Relaxed crystal structures

TaOI3 (C2/m), relaxed in r2SCAN+D4:
{"group": "C2/m", "cell": {"a": 14.9, "b": 3.865, "c": 12.851, "beta": 120.31}, "sites": [["Ta", "4i", 0.1222, 0, 0.1935], ["O", "4i", 0.3849, 0, 0.8174], ["I", "4i", 0.1032, 0, 0.956], ["I", "4i", 0.1067, 0, 0.3904], ["I", "4i", 0.3277, 0, 0.2899]]}

TaOI2 (C2/m), relaxed in r2SCAN+D4:
{"group": "C2/m", "cell": {"a": 15.706, "b": 3.868, "c": 7.478, "beta": 105.25}, "sites": [["Ta", "4i", -0.0003, 0, 0.2054], ["O", "4i", 0.4996, 0, 0.2124], ["I", "4i", 0.1522, 0, 0.0854], ["I", "4i", 0.1241, 0, 0.5678]]}

Hg2OI (C2/m), relaxed in r2SCAN+D4:
{"group": "C2/m", "cell": {"a": 6.87, "b": 6.815, "c": 9.205, "beta": 102.8}, "sites": [["Hg", "4i", 0.0521, 0, 0.1433], ["Hg", "4f", 0.25, 0.25, 0.5], ["O", "4i", 0.1336, 0, 0.3852], ["I", "4i", 0.566, 0, 0.2152]]}

Hg2OI (P2/m), relaxed in r2SCAN+D4:
{"group": "P2/m", "cell": {"a": 6.061, "b": 4.081, "c": 9.034, "beta": 107.93}, "sites": [["Hg", "1a", 0, 0, 0], ["Hg", "1e", 0.5, 0.5, 0], ["Hg", "2m", 0.4444, 0, 0.3514], ["O", "2m", 0.3454, 0, 0.1075], ["I", "2n", 0.1265, 0.5, 0.7249]]}

Hg3O2I (C2/m), relaxed in r2SCAN+D4:
{"group": "C2/m", "cell": {"a": 23.826, "b": 3.999, "c": 6.113, "beta": 106.59}, "sites": [["Hg", "4i", 0.0561, 0, 0.0512], ["Hg", "4i", 0.1908, 0, 0.4661], ["Hg", "4i", 0.6851, 0, 0.9533], ["O", "4i", 0.148, 0, 0.1328], ["O", "4i", 0.2286, 0, 0.8016], ["I", "4i", 0.5823, 0, 0.6067]]}

Hg3O2I (P-1), relaxed in r2SCAN+D4:
{"group": "P-1", "cell": {"a": 5.979, "b": 4.021, "c": 11.62, "alpha": 86.8, "beta": 84.13, "gamma": 98.12}, "sites": [["Hg", "2i", 0.9523, 0.9805, 0.111], ["Hg", "2i", 0.1005, 0.3137, 0.3787], ["Hg", "2i", 0.5947, 0.8025, 0.3787], ["O", "2i", 0.9272, 0.9255, 0.3005], ["O", "2i", 0.2754, 0.6711, 0.4679], ["I", "2i", 0.505, 0.3432, 0.1636]]}

Hg5O2I2 (P-1), relaxed in r2SCAN+D4:
{"group": "P-1", "cell": {"a": 9.146, "b": 4.769, "c": 6.712, "alpha": 109.43, "beta": 68.25, "gamma": 76.83}, "sites": [["Hg", "1a", 0, 0, 0], ["Hg", "2i", 0.3862, 0.8785, 0.0095], ["Hg", "2i", 0.0663, 0.6056, 0.3481], ["O", "2i", 0.1739, 0.7328, 0.063], ["I", "2i", 0.3133, 0.8657, 0.5252]]}

Hg5O4I2 (P-1), relaxed in r2SCAN+D4:
{"group": "P-1", "cell": {"a": 6.213, "b": 4.006, "c": 11.211, "alpha": 99.14, "beta": 89.58, "gamma": 90.59}, "sites": [["Hg", "1a", 0, 0, 0], ["Hg", "1e", 0.5, 0.5, 0], ["Hg", "2i", 0.2524, 0.0948, 0.2657], ["Hg", "1g", 0, 0.5, 0.5], ["O", "2i", 0.2896, 1.0374, 0.0836], ["O", "2i", 0.2058, 0.127, 0.4409], ["I", "2i", 0.7344, 0.5983, 0.2128]]}

Pt2OI2 (I41/amd), relaxed in PBE:
{"group": "I4_1/amd", "origin": 2, "cell": {"a": 6.975, "c": 10.123}, "sites": [["Pt", "8c", 0, 0, 0], ["O", "4a", 0, 0.75, 0.125], ["I", "8e", 0, 0.25, 0.1882]]}

Bi3O4I (P4/mmm), relaxed in r2SCAN+D4:
{"group": "P4/mmm", "cell": {"a": 3.969, "c": 9.677}, "sites": [["Bi", "1a", 0, 0, 0], ["Bi", "2h", 0.5, 0.5, 0.2614], ["O", "4i", 0, 0.5, 0.152], ["I", "1b", 0, 0, 0.5]]}
